Relaxed crystal structures

MnFe2Sb2(PO4)6 (R-3), relaxed in r2SCAN+U:
{"group": "R-3", "cell": {"a": 8.367, "c": 21.799}, "sites": [["Mn", "3a", 0, 0, 0], ["Fe", "6c", 0, 0, 0.1461], ["Sb", "6c", 0, 0, 0.3545], ["P", "18f", 0.0067, 0.2943, 0.7492], ["O", "18f", 0.0016, 0.2002, 0.8084], ["O", "18f", 0.026, 0.191, 0.0804], ["O", "18f", 0.0744, 0.2206, 0.6953], ["O", "18f", 0.0799, 0.2194, 0.405]]}

MnFe2Sb2(PO4)5(SO4) (P1), relaxed in r2SCAN+U:
{"group": "P1", "cell": {"a": 8.806, "b": 8.757, "c": 8.797, "alpha": 56.92, "beta": 56.63, "gamma": 56.64}, "sites": [["Mn", "1a", 0.0158, -0.0108, -0.0199], ["Fe", "1a", 0.1554, 0.1481, 0.1425], ["Fe", "1a", 0.8585, 0.8435, 0.8634], ["Sb", "1a", 0.3518, 0.3547, 0.3496], ["Sb", "1a", 0.646, 0.646, 0.6535], ["S", "1a", 0.7543, 0.0437, 0.4529], ["P", "1a", 0.4491, 0.7592, 0.0417], ["P", "1a", 0.0417, 0.4512, 0.7591], ["P", "1a", 0.254, 0.9581, 0.5428], ["P", "1a", 0.5512, 0.2441, 0.9632], ["P", "1a", 0.9618, 0.5452, 0.2499], ["O", "1a", 0.8069, 0.022, 0.5931], ["O", "1a", 0.5947, 0.8137, 0.0182], ["O", "1a", 0.0292, 0.5962, 0.808], ["O", "1a", 0.2007, 0.9885, 0.3898], ["O", "1a", 0.3944, 0.1967, 0.9913], ["O", "1a", 0.9866, 0.3901, 0.2014], ["O", "1a", 0.1056, 0.2384, 0.8936], ["O", "1a", 0.8738, 0.1202, 0.2502], ["O", "1a", 0.2347, 0.8887, 0.115], ["O", "1a", 0.8883, 0.7566, 0.1265], ["O", "1a", 0.128, 0.8833, 0.7527], ["O", "1a", 0.7602, 0.1178, 0.8848], ["O", "1a", 0.7757, 0.8501, 0.4739], ["O", "1a", 0.471, 0.7806, 0.8409], ["O", "1a", 0.8388, 0.4848, 0.7778], ["O", "1a", 0.233, 0.1566, 0.5241], ["O", "1a", 0.5311, 0.22, 0.1628], ["O", "1a", 0.1646, 0.5209, 0.2217], ["O", "1a", 0.4826, 0.542, 0.1827], ["O", "1a", 0.1857, 0.4769, 0.5444], ["O", "1a", 0.544, 0.1777, 0.4891], ["O", "1a", 0.5124, 0.4612, 0.8249], ["O", "1a", 0.826, 0.51, 0.468], ["O", "1a", 0.4711, 0.8163, 0.5072]]}

MnFe2HfSb(PO4)6 (P1), relaxed in r2SCAN+U:
{"group": "P1", "cell": {"a": 8.509, "b": 8.33, "c": 8.676, "alpha": 61.31, "beta": 60.65, "gamma": 61.95}, "sites": [["Mn", "1a", -0.0072, 0.0051, 0.0023], ["Fe", "1a", 0.1442, 0.1432, 0.1609], ["Fe", "1a", 0.8559, 0.8637, 0.8416], ["Hf", "1a", 0.3712, 0.377, 0.3667], ["Sb", "1a", 0.6287, 0.6368, 0.6367], ["P", "1a", 0.7625, 0.0392, 0.4567], ["P", "1a", 0.4426, 0.778, 0.012], ["P", "1a", 0.0166, 0.4515, 0.7677], ["P", "1a", 0.2504, 0.9564, 0.5409], ["P", "1a", 0.5518, 0.247, 0.9701], ["P", "1a", 0.9659, 0.5557, 0.2482], ["O", "1a", 0.8334, 0.0046, 0.6019], ["O", "1a", 0.6025, 0.8532, -0.0559], ["O", "1a", -0.0243, 0.6057, 0.8382], ["O", "1a", 0.1908, 0.9819, 0.3899], ["O", "1a", 0.3911, 0.1781, 1.0233], ["O", "1a", 1.0029, 0.3955, 0.186], ["O", "1a", 0.011, 0.2586, 0.9332], ["O", "1a", 0.9241, 0.0356, 0.268], ["O", "1a", 0.2478, 0.9398, 0.0248], ["O", "1a", 0.9557, 0.7528, 0.084], ["O", "1a", 0.0903, 0.9481, 0.7325], ["O", "1a", 0.7486, 0.0846, 0.9523], ["O", "1a", 0.6816, 0.8802, 0.5114], ["O", "1a", 0.4675, 0.6965, 0.8716], ["O", "1a", 0.8633, 0.4973, 0.694], ["O", "1a", 0.3234, 0.118, 0.4843], ["O", "1a", 0.5207, 0.3242, 0.1117], ["O", "1a", 0.1183, 0.516, 0.3147], ["O", "1a", 0.4287, 0.6301, 0.2053], ["O", "1a", 0.2101, 0.4254, 0.617], ["O", "1a", 0.6098, 0.2329, 0.4323], ["O", "1a", 0.5685, 0.3962, 0.7701], ["O", "1a", 0.7677, 0.5761, 0.4035], ["O", "1a", 0.4076, 0.7577, 0.5623]]}

MnFe2VSb(PO4)6 (R3), relaxed in r2SCAN+U:
{"group": "R3", "cell": {"a": 8.381, "c": 21.599}, "sites": [["Mn", "3a", 0, 0, 0], ["Fe", "3a", 0, 0, 0.1458], ["Fe", "3a", 0, 0, 0.8539], ["V", "3a", 0, 0, 0.3555], ["Sb", "3a", 0, 0, 0.6424], ["P", "9b", 0.004, 0.2935, 0.7477], ["P", "9b", 0.0502, 0.6741, 0.9173], ["O", "9b", 0.0205, 0.1882, 0.0798], ["O", "9b", 0.0634, 0.2081, 0.4008], ["O", "9b", 0.0692, 0.218, 0.6934], ["O", "9b", 0.1375, 0.6754, 0.8564], ["O", "9b", 0.1403, 0.4612, 0.4738], ["O", "9b", 0.1631, 0.681, 0.5879], ["O", "9b", 0.1873, 0.7228, 0.9713], ["O", "9b", 0.1914, 0.7419, 0.2579]]}

MnFeMoSb2(PO4)6 (R3), relaxed in r2SCAN+U:
{"group": "R3", "cell": {"a": 8.38, "c": 22.17}, "sites": [["Mn", "3a", 0, 0, -0.0014], ["Mo", "3a", 0, 0, 0.1447], ["Fe", "3a", 0, 0, 0.8547], ["Sb", "3a", 0, 0, 0.3541], ["Sb", "3a", 0, 0, 0.6477], ["P", "9b", 0.0012, 0.2893, 0.7496], ["P", "9b", 0.9916, 0.7016, 0.2534], ["O", "9b", -0.004, 0.1972, 0.8084], ["O", "9b", 0.9953, 0.7884, 0.1944], ["O", "9b", 0.0293, 0.1988, 0.0797], ["O", "9b", 0.9693, 0.809, 0.9221], ["O", "9b", 0.0735, 0.218, 0.6975], ["O", "9b", 0.9222, 0.7777, 0.3054], ["O", "9b", 0.0857, 0.2203, 0.4042], ["O", "9b", 0.9215, 0.7804, 0.5989]]}

NiMnFeSb2(PO4)6 (P1), relaxed in r2SCAN+U:
{"group": "P1", "cell": {"a": 8.513, "b": 8.543, "c": 8.436, "alpha": 90.81, "beta": 61.13, "gamma": 59.64}, "sites": [["Mn", "1a", -0.0082, 0.0053, 0.0072], ["Fe", "1a", 0.2939, 0.8615, 0.5624], ["Ni", "1a", 0.7071, 0.1414, 0.4369], ["Sb", "1a", 0.2694, 0.3681, 0.0843], ["Sb", "1a", 0.7262, 0.6368, 0.9199], ["P", "1a", 0.2082, 0.753, 0.2442], ["P", "1a", 0.1984, 0.5615, 0.7704], ["P", "1a", 0.4977, 0.9687, 0.7429], ["P", "1a", 0.4988, 0.0374, 0.259], ["P", "1a", 0.799, 0.4438, 0.2344], ["P", "1a", 0.7858, 0.2509, 0.7613], ["O", "1a", 0.0323, 0.8969, 0.2107], ["O", "1a", 0.029, 0.5587, 0.7489], ["O", "1a", 0.1424, 0.7691, 0.7889], ["O", "1a", 0.1799, 0.8294, 0.4243], ["O", "1a", 0.1541, 0.5551, 0.9704], ["O", "1a", 0.199, 0.5762, 0.2653], ["O", "1a", 0.3337, 0.1778, 0.8908], ["O", "1a", 0.342, 0.1736, 0.2036], ["O", "1a", 0.3466, 0.9112, 0.7619], ["O", "1a", 0.351, 0.0397, 0.4557], ["O", "1a", 0.4291, 0.6947, 0.0632], ["O", "1a", 0.4247, 0.4066, 0.6049], ["O", "1a", 0.5707, 0.6066, 0.4002], ["O", "1a", 0.5673, 0.3079, 0.9466], ["O", "1a", 0.6454, 0.9609, 0.5477], ["O", "1a", 0.6476, 0.0949, 0.2389], ["O", "1a", 0.6444, 0.834, 0.8078], ["O", "1a", 0.657, 0.8276, 0.1166], ["O", "1a", 0.7953, 0.4284, 0.7424], ["O", "1a", 0.8395, 0.4525, 0.0368], ["O", "1a", 0.8208, 0.1696, 0.5824], ["O", "1a", 0.851, 0.2404, 0.219], ["O", "1a", 0.9639, 0.4511, 0.2587], ["O", "1a", 0.9651, 0.107, 0.7951]]}

MnFeRhSb2(PO4)6 (R3), relaxed in r2SCAN+U:
{"group": "R3", "cell": {"a": 8.34, "c": 21.877}, "sites": [["Mn", "3a", 0, 0, -0.0007], ["Rh", "3a", 0, 0, 0.1429], ["Fe", "3a", 0, 0, 0.8557], ["Sb", "3a", 0, 0, 0.3545], ["Sb", "3a", 0, 0, 0.6465], ["P", "9b", 0.0051, 0.2918, 0.7506], ["P", "9b", 0.9926, 0.7064, 0.2513], ["O", "9b", 0.9987, 0.1992, 0.8099], ["O", "9b", 0.9955, 0.7924, 0.1912], ["O", "9b", 0.0285, 0.1932, 0.0809], ["O", "9b", 0.9709, 0.8072, 0.921], ["O", "9b", 0.0767, 0.2204, 0.6973], ["O", "9b", 0.9217, 0.7789, 0.3047], ["O", "9b", 0.0818, 0.2204, 0.4049], ["O", "9b", 0.9169, 0.7781, 0.597]]}

MnFeTiSb2(PO4)6 (P1), relaxed in r2SCAN+U:
{"group": "P1", "cell": {"a": 8.716, "b": 8.715, "c": 8.716, "alpha": 57.76, "beta": 57.76, "gamma": 57.79}, "sites": [["Mn", "1a", -0.0079, -0.0068, -0.0045], ["Ti", "1a", 0.1449, 0.1469, 0.1462], ["Fe", "1a", 0.8556, 0.8492, 0.8561], ["Sb", "1a", 0.3579, 0.3552, 0.3552], ["Sb", "1a", 0.6466, 0.6479, 0.6474], ["P", "1a", 0.7595, 0.04, 0.452], ["P", "1a", 0.4528, 0.7616, 0.0378], ["P", "1a", 0.0413, 0.4547, 0.7587], ["P", "1a", 0.2513, 0.9611, 0.5451], ["P", "1a", 0.5448, 0.2499, 0.9637], ["P", "1a", 0.9626, 0.5419, 0.2528], ["O", "1a", 0.8204, 0.0126, 0.5961], ["O", "1a", 0.5958, 0.8195, 0.0181], ["O", "1a", 0.0284, 0.5948, 0.8155], ["O", "1a", 0.1972, 1.0015, 0.3823], ["O", "1a", 0.3807, 0.1998, 1.0006], ["O", "1a", 0.994, 0.3825, 0.1999], ["O", "1a", 0.1059, 0.2427, 0.8936], ["O", "1a", 0.8956, 0.1053, 0.2403], ["O", "1a", 0.2413, 0.8959, 0.1057], ["O", "1a", 0.8936, 0.748, 0.1237], ["O", "1a", 0.1181, 0.8954, 0.7502], ["O", "1a", 0.7491, 0.1187, 0.8933], ["O", "1a", 0.7637, 0.849, 0.4704], ["O", "1a", 0.4744, 0.7747, 0.8413], ["O", "1a", 0.8416, 0.4829, 0.7727], ["O", "1a", 0.2432, 0.1535, 0.5234], ["O", "1a", 0.5252, 0.2325, 0.1597], ["O", "1a", 0.1617, 0.5156, 0.2342], ["O", "1a", 0.4776, 0.5517, 0.1853], ["O", "1a", 0.1867, 0.4792, 0.5477], ["O", "1a", 0.5526, 0.1949, 0.4761], ["O", "1a", 0.5111, 0.4607, 0.8181], ["O", "1a", 0.8184, 0.507, 0.4646], ["O", "1a", 0.4588, 0.8084, 0.5127]]}

MnFeSnSb2(PO4)6 (P1), relaxed in r2SCAN+U:
{"group": "P1", "cell": {"a": 8.83, "b": 8.797, "c": 8.714, "alpha": 57.34, "beta": 57.47, "gamma": 57.19}, "sites": [["Fe", "1a", -0.0107, -0.0094, -0.0036], ["Sn", "1a", 0.1421, 0.15, 0.1408], ["Mn", "1a", 0.8523, 0.8449, 0.8561], ["Sb", "1a", 0.3578, 0.3472, 0.3532], ["Sb", "1a", 0.6436, 0.6497, 0.6484], ["P", "1a", 0.7542, 0.0399, 0.4428], ["P", "1a", 0.4517, 0.757, 0.0372], ["P", "1a", 0.0438, 0.4602, 0.7492], ["P", "1a", 0.2508, 0.9574, 0.5561], ["P", "1a", 0.5484, 0.2452, 0.9645], ["P", "1a", 0.9578, 0.5379, 0.2545], ["O", "1a", 0.8265, -0.0045, 0.5859], ["O", "1a", 0.593, 0.8036, 0.0311], ["O", "1a", 0.0484, 0.5891, 0.805], ["O", "1a", 0.1892, 1.0083, 0.3963], ["O", "1a", 0.3918, 0.2031, 0.9821], ["O", "1a", 0.9594, 0.3959, 0.2024], ["O", "1a", 0.1077, 0.2446, 0.8805], ["O", "1a", 0.8925, 0.1002, 0.2278], ["O", "1a", 0.2405, 0.89, 0.1102], ["O", "1a", 0.895, 0.7476, 0.1289], ["O", "1a", 0.115, 0.8984, 0.7633], ["O", "1a", 0.7531, 0.1182, 0.889], ["O", "1a", 0.7406, 0.8627, 0.4585], ["O", "1a", 0.4749, 0.7877, 0.8325], ["O", "1a", 0.8372, 0.5047, 0.7723], ["O", "1a", 0.2628, 0.1356, 0.5388], ["O", "1a", 0.5255, 0.2118, 0.1691], ["O", "1a", 0.1664, 0.482, 0.2311], ["O", "1a", 0.4707, 0.5453, 0.1709], ["O", "1a", 0.1769, 0.4851, 0.5337], ["O", "1a", 0.5571, 0.2085, 0.4659], ["O", "1a", 0.5159, 0.4603, 0.8319], ["O", "1a", 0.8227, 0.5045, 0.4711], ["O", "1a", 0.4497, 0.7919, 0.5258]]}

MnFeSnSb2(PO4)6 (R3), relaxed in r2SCAN+U:
{"group": "R3", "cell": {"a": 8.447, "c": 21.809}, "sites": [["Mn", "3a", 0, 0, 0], ["Fe", "3a", 0, 0, 0.1319], ["Sn", "3a", 0, 0, 0.6276], ["Sb", "3a", 0, 0, 0.3361], ["Sb", "3a", 0, 0, 0.8402], ["P", "9b", 0.0435, 0.6682, 0.3983], ["P", "9b", 0.0501, 0.3737, 0.8994], ["O", "9b", 0.0336, 0.8278, 0.0666], ["O", "9b", 0.0729, 0.8545, 0.6821], ["O", "9b", 0.0875, 0.8681, 0.387], ["O", "9b", 0.1319, 0.4429, 0.8384], ["O", "9b", 0.1454, 0.6878, 0.4601], ["O", "9b", 0.1724, 0.4832, 0.5701], ["O", "9b", 0.182, 0.4394, 0.2453], ["O", "9b", 0.1942, 0.4458, 0.9525]]}

MnFeVSb2(PO4)6 (R3), relaxed in r2SCAN+U:
{"group": "R3", "cell": {"a": 8.373, "c": 21.821}, "sites": [["Mn", "3a", 0, 0, -0.0083], ["Sb", "3a", 0, 0, 0.1451], ["Fe", "3a", 0, 0, 0.8531], ["V", "3a", 0, 0, 0.3567], ["Sb", "3a", 0, 0, 0.6456], ["P", "9b", 0.0044, 0.2869, 0.7495], ["P", "9b", 0.9945, 0.7092, 0.2534], ["O", "9b", 0.0175, 0.2071, 0.8097], ["O", "9b", 1.0099, 0.804, 0.1901], ["O", "9b", 0.0176, 0.183, 0.0823], ["O", "9b", 0.9724, 0.8055, 0.9172], ["O", "9b", 0.084, 0.2221, 0.6962], ["O", "9b", 0.9252, 0.7833, 0.3027], ["O", "9b", 0.0804, 0.2284, 0.4042], ["O", "9b", 0.9191, 0.7811, 0.5948]]}

MnFeVSb2(PO4)6 (P1), relaxed in r2SCAN+U:
{"group": "P1", "cell": {"a": 8.246, "b": 8.261, "c": 8.81, "alpha": 62.74, "beta": 89.43, "gamma": 60.26}, "sites": [["Mn", "1a", 0, 0, 0], ["Fe", "1a", 0.3081, 0.403, 0.8938], ["V", "1a", 0.8181, 0.3864, 0.4117], ["Sb", "1a", 0.1409, 0.7191, 0.4126], ["Sb", "1a", 0.5162, 0.9837, 0.5184], ["P", "1a", 0.1337, 0.1784, 0.2169], ["P", "1a", 0.1951, 0.198, 0.704], ["P", "1a", 0.4222, 0.464, 0.2207], ["P", "1a", 0.6207, 0.4831, 0.7097], ["P", "1a", 0.6981, 0.8989, 0.2099], ["P", "1a", 0.9144, 0.9037, 0.7059], ["O", "1a", 0.0097, 0.3778, 0.5466], ["O", "1a", 0.0461, 0.6815, 0.726], ["O", "1a", 0.0591, 0.0393, 0.2071], ["O", "1a", 0.1583, 0.3033, 0.0426], ["O", "1a", 0.1585, 0.0739, 0.8762], ["O", "1a", 0.2844, 0.6752, 0.2288], ["O", "1a", 0.2866, 0.3105, 0.7239], ["O", "1a", 0.3289, 0.9934, 0.3676], ["O", "1a", 0.3403, 0.0185, 0.6658], ["O", "1a", 0.3617, 0.5049, 0.04], ["O", "1a", 0.3766, 0.3023, 0.3647], ["O", "1a", 0.4085, 0.5594, 0.7012], ["O", "1a", 0.5501, 0.1008, 0.0414], ["O", "1a", 0.6308, 0.3904, 0.2745], ["O", "1a", 0.6505, 0.6702, 0.6637], ["O", "1a", 0.6667, 0.4245, 0.5626], ["O", "1a", 0.6899, 0.7028, 0.2585], ["O", "1a", 0.6938, 0.9397, 0.3678], ["O", "1a", 0.6961, 0.9815, 0.6605], ["O", "1a", 0.7582, 0.2968, 0.8893], ["O", "1a", 0.912, 0.8388, 0.1974], ["O", "1a", 0.9474, 0.0678, 0.5593], ["O", "1a", 0.9504, 0.8863, 0.8839], ["O", "1a", 0.9869, 0.3314, 0.2714]]}
